Relaxed point defects in BaSi3O7 (P21/c)

Each is one defect in a periodic cell, named by the atoms that it adds and removes. Nearby atoms may have rearranged, and its site needn't be the most stable one. Unless it was free, the lattice is the bulk crystal's, which may come from another functional.

One interstitial H atom (Ba8HO56Si24, charge +1), loosely relaxed in r2SCAN:
89
Lattice="7.0903 -4.7427 -0.0092 7.0903 4.7427 -0.0092 1.5512 0 19.5566" pbc="T T T"
Ba 5.271 -1.186 0.574
Ba 12.39 -1.192 0.569
O 8.031 3.587 0.676
O 7.946 -1.129 0.808
O 3.902 1.185 1.317
O 11.112 1.118 1.401
Si 8.405 3.283 2.187
Si 8.355 -1.438 2.309
O 8.747 1.702 2.409
O 8.674 -3.032 2.513
Si 3.021 0.936 2.621
Si 10.154 0.903 2.654
O 9.704 -0.663 2.811
O 2.616 -0.649 2.757
O 7.061 3.556 3.108
O 7.082 -1.099 3.311
O 3.733 1.382 4.016
O 10.777 1.364 4.095
Si 6.623 3.312 4.641
Si 6.545 -1.382 4.804
O 12.351 -0.607 4.899
O 6.222 1.774 4.943
O 6.175 -2.942 4.999
O 5.173 -0.565 5.072
Si 11.914 0.925 5.129
Si 4.806 1.008 5.135
O 7.811 3.742 5.647
O 7.63 -0.979 5.936
O 4.24 1.401 6.617
O 11.417 1.064 6.674
O 8.839 1.739 7.047
Si 8.44 3.324 7.074
O 8.673 -3.012 7.286
Si 8.23 -1.435 7.357
O 2.74 -0.607 7.354
O 9.634 -0.652 7.638
Si 10.111 0.92 7.648
Si 3.014 0.985 7.625
O 7.472 3.567 8.327
O 7.235 -1.208 8.615
Ba 13.237 0.945 9.026
Ba 6.134 1.436 9.031
O 3.491 1.225 9.122
O 10.57 1.312 9.116
H 6.215 -1.198 9.674
O 5.44 -1.206 10.39
Ba 9.631 3.564 10.377
Ba 9.613 -1.194 10.49
O 12.343 -1.201 10.452
O 8.287 -3.597 11.085
O 8.303 1.263 11.077
Si 5.737 -0.89 11.976
Si 12.71 -0.899 11.974
O 5.978 0.696 12.141
O 13.014 0.698 12.164
Si 7.383 -3.325 12.367
O 7.049 -1.704 12.436
Si 7.399 1.498 12.368
O 6.96 3.07 12.492
O 4.359 -1.245 12.768
O 11.39 -1.258 12.874
O 7.996 -3.742 13.798
O 8.022 1.006 13.776
Si 3.863 -0.964 14.323
Si 10.925 -0.981 14.417
O 3.448 0.588 14.469
O 9.586 2.954 14.534
O 10.541 0.579 14.557
O 9.553 -1.797 14.657
Si 9.174 -3.36 14.827
Si 9.184 1.413 14.818
O 5.027 -1.349 15.346
O 12.092 -1.381 15.432
O 8.721 -3.679 16.344
O 8.717 1.175 16.341
O 6.081 0.637 16.711
O 13.148 0.636 16.743
Si 5.652 -0.944 16.809
Si 12.71 -0.936 16.877
O 7.076 -1.736 16.981
O 7.037 3.021 17.115
Si 7.39 -3.316 17.265
Si 7.384 1.431 17.285
O 4.708 -1.198 18.065
O 11.743 -1.171 18.119
O 7.761 -3.575 18.784
O 7.764 1.088 18.784
Ba 10.463 1.149 18.936
Ba 3.388 1.164 18.923

One interstitial H atom (Ba8HO56Si24, charge -1), loosely relaxed in r2SCAN:
89
Lattice="7.0903 -4.7427 -0.0092 7.0903 4.7427 -0.0092 1.5512 0 19.5566" pbc="T T T"
O 8.036 -1.166 0.609
Ba 12.35 -1.167 0.65
Ba 5.298 -1.148 0.722
O 7.96 3.596 0.661
O 3.976 1.182 1.348
O 11.065 1.217 1.372
Si 8.35 -1.436 2.156
Si 8.348 3.311 2.174
O 8.701 -3.033 2.335
O 8.68 1.722 2.391
O 9.705 -0.644 2.639
Si 3.028 0.936 2.612
Si 10.107 0.942 2.619
O 2.591 -0.648 2.691
O 6.989 -1.061 2.987
O 7.031 3.641 3.107
O 3.684 1.325 4.037
O 10.701 1.346 4.071
H 8.301 -1.888 4.58
Si 6.55 3.348 4.636
Si 6.85 -1.469 4.679
O 5.325 -0.642 4.72
O 6.197 -2.995 4.781
O 6.2 1.789 4.801
O 12.272 -0.587 4.905
Si 4.888 0.854 5.017
Si 11.919 0.994 5.069
O 7.726 3.739 5.666
O 7.201 -0.9 6.26
O 4.379 1.15 6.551
O 11.438 1.258 6.607
O 8.793 -2.999 7.012
O 8.784 1.742 7.043
Si 8.35 3.32 7.1
Si 8.308 -1.447 7.298
O 2.676 -0.645 7.346
O 9.738 -0.636 7.278
Si 3.051 0.946 7.495
Si 10.116 0.928 7.527
O 7.396 3.559 8.357
O 7.659 -1.334 8.762
Ba 6.176 1.12 9.026
O 10.519 1.196 9.043
O 3.468 1.253 9.001
Ba 6.125 -3.578 9.124
Ba 9.604 3.539 10.313
Ba 9.664 -1.245 10.441
O 12.387 -1.282 10.465
O 5.185 -1.207 10.452
O 8.302 1.21 11.135
O 8.377 -3.62 11.227
Si 12.734 -0.957 11.973
Si 5.606 -0.936 11.953
O 5.952 0.642 12.214
O 13.047 0.638 12.178
Si 7.376 -3.319 12.421
O 6.943 -1.737 12.443
Si 7.375 1.43 12.405
O 6.952 3.008 12.563
O 4.304 -1.273 12.91
O 11.401 -1.26 12.899
O 8.033 0.986 13.83
O 7.942 -3.683 13.905
Si 3.831 -0.962 14.428
Si 10.943 -0.965 14.426
O 3.411 0.592 14.569
O 10.556 0.595 14.598
O 9.569 -1.77 14.706
O 9.56 2.956 14.713
Si 9.154 -3.321 14.892
Si 9.177 1.395 14.878
O 12.105 -1.361 15.454
O 4.998 -1.323 15.465
O 8.732 -3.6 16.431
O 8.709 1.092 16.399
O 6.064 0.663 16.808
O 13.175 0.657 16.758
Si 5.634 -0.918 16.911
Si 12.759 -0.924 16.882
O 7.058 -1.706 17.091
O 7.091 3.03 17.067
Si 7.386 -3.287 17.345
Si 7.395 1.445 17.34
O 11.83 -1.167 18.148
O 4.683 -1.18 18.154
O 7.733 -3.596 18.856
O 7.767 1.167 18.85
Ba 3.374 1.178 18.972
Ba 10.464 1.173 18.954

One interstitial H atom (Ba16HO112Si48, atomic moments summing to 0.5 μB), relaxed in r2SCAN:
177
Lattice="7.0903 -9.4854 -0.0092 7.0903 9.4854 -0.0092 1.5512 0 19.5566" pbc="T T T"
Ba 5.282 -5.895 0.607
Ba 5.276 -1.168 0.623
Ba 12.363 -1.189 0.604
Ba 5.273 3.57 0.621
O 7.988 -5.889 0.692
O 7.989 -1.151 0.685
O 7.983 3.579 0.688
O 7.989 8.326 0.684
O 3.96 -3.566 1.392
O 11.052 -3.563 1.381
O 3.969 1.174 1.393
O 10.991 1.197 1.359
H 12.909 1.184 2.148
Si 8.365 -6.185 2.204
Si 1.276 -1.45 2.206
Si 8.362 -1.446 2.197
Si 8.353 3.299 2.204
O 8.688 -3.031 2.429
O 1.606 1.715 2.438
O 8.689 6.449 2.431
O 8.663 1.713 2.464
Si 10.111 -3.815 2.641
Si 10.109 5.664 2.642
O 9.696 -5.399 2.731
O 2.601 -0.657 2.737
O 9.686 -0.655 2.737
Si 3.024 0.925 2.651
Si 10.088 0.932 2.653
O 9.684 4.082 2.733
O 7.05 -5.848 3.139
O 7.041 -1.114 3.127
O 7.03 3.642 3.128
O 7.047 8.356 3.128
O 3.652 -3.402 4.089
O 10.741 -3.394 4.081
O 3.653 1.345 4.09
O 10.756 1.352 4.072
Si 6.593 -6.146 4.666
Si 6.586 -1.409 4.656
Si 6.581 3.339 4.658
Si 6.589 8.074 4.657
O 6.202 -7.703 4.846
O 6.19 -2.966 4.819
O 6.19 1.78 4.821
O 6.19 6.518 4.826
O 5.221 -0.595 4.95
O 12.316 -0.593 4.937
O 5.222 -5.338 4.953
O 5.214 4.148 4.956
Si 4.826 -3.782 5.116
Si 4.827 0.963 5.116
Si 11.924 0.965 5.106
Si 4.823 5.707 5.118
O 7.765 -5.756 5.691
O 7.761 -1.025 5.68
O 7.759 3.721 5.679
O 7.76 8.462 5.683
O 4.372 -3.484 6.645
O 11.46 -3.482 6.638
O 4.372 1.257 6.645
O 11.457 1.257 6.632
O 8.815 -7.768 7.029
O 8.813 -3.028 7.028
O 8.811 1.716 7.024
O 8.815 6.458 7.025
Si 8.397 -6.185 7.125
Si 8.393 -1.445 7.119
Si 8.392 3.299 7.117
Si 8.394 8.041 7.12
O 9.821 -5.403 7.335
O 2.727 -0.66 7.336
O 9.816 -0.661 7.326
O 9.816 4.082 7.324
Si 10.138 -3.814 7.567
Si 3.048 0.926 7.573
Si 10.135 0.927 7.561
Si 10.138 5.669 7.561
O 7.458 -5.934 8.386
O 7.451 -1.191 8.377
O 7.452 3.552 8.377
O 7.455 8.293 8.381
O 3.422 -3.527 9.084
Ba 6.137 -3.539 9.145
O 10.512 -3.521 9.079
O 3.424 1.216 9.086
Ba 6.139 1.203 9.145
O 10.511 1.218 9.073
Ba 13.227 1.202 9.134
Ba 6.138 5.946 9.145
Ba 9.594 -5.948 10.394
Ba 2.503 -1.207 10.4
Ba 9.593 -1.204 10.391
Ba 9.592 3.537 10.389
O 5.219 -1.221 10.467
O 12.309 -1.219 10.455
O 5.219 3.522 10.466
O 12.309 3.523 10.455
O 8.278 -8.297 11.164
O 8.278 -3.553 11.165
O 8.278 1.189 11.165
O 8.278 5.931 11.165
Si 5.592 -5.672 11.977
Si 5.592 -0.929 11.979
Si 12.682 -0.929 11.968
Si 5.593 3.813 11.979
O 5.913 -4.085 12.215
O 5.913 0.658 12.216
O 13.003 0.658 12.206
O 5.913 5.4 12.216
Si 7.336 -8.043 12.422
Si 7.336 -3.3 12.424
Si 7.337 1.442 12.423
Si 7.336 6.185 12.423
O 6.915 -6.46 12.516
O 6.915 -1.718 12.519
O 6.916 3.025 12.518
O 6.915 7.768 12.517
O 4.268 -1.26 12.905
O 11.357 -1.26 12.893
O 4.268 3.482 12.905
O 11.357 3.482 12.893
O 7.969 -8.463 13.86
O 7.969 -3.721 13.862
O 7.97 1.022 13.861
O 7.969 5.765 13.861
Si 10.905 -5.708 14.425
Si 3.814 -0.964 14.435
Si 10.905 -0.965 14.422
Si 10.906 3.779 14.422
O 10.512 -4.15 14.589
O 3.42 0.593 14.599
O 10.511 0.593 14.59
O 10.511 5.336 14.588
O 9.54 -6.521 14.719
O 9.54 -1.778 14.717
O 9.542 2.964 14.719
O 9.54 7.706 14.72
Si 9.145 -8.078 14.883
Si 9.146 -3.336 14.882
Si 9.146 1.407 14.883
Si 9.146 6.149 14.883
O 12.079 -1.353 15.446
O 12.083 3.395 15.445
O 4.988 -1.349 15.46
O 4.988 3.393 15.459
O 8.689 -8.372 16.412
O 8.694 -3.629 16.413
O 8.692 1.112 16.413
O 8.692 5.852 16.412
O 6.047 -4.089 16.804
O 6.041 0.654 16.803
O 13.129 0.651 16.788
O 6.041 5.394 16.805
Si 5.621 -5.671 16.894
Si 5.619 -0.928 16.898
Si 12.711 -0.932 16.884
Si 5.621 3.811 16.898
O 7.041 -6.458 17.11
O 7.044 -1.712 17.106
O 14.134 -1.716 17.095
O 7.044 3.028 17.106
Si 7.37 -3.298 17.338
Si 7.365 1.441 17.338
Si 14.453 1.439 17.328
Si 7.367 6.182 17.338
O 11.769 -1.187 18.143
O 11.766 3.563 18.141
O 4.68 -1.183 18.158
O 4.68 3.558 18.158
O 7.734 -8.343 18.848
O 7.741 1.148 18.85
O 7.745 -3.588 18.851
Ba 10.458 -3.578 18.923
Ba 3.349 1.164 18.939
Ba 10.454 1.167 18.912
O 7.74 5.893 18.851
Ba 10.451 5.907 18.924
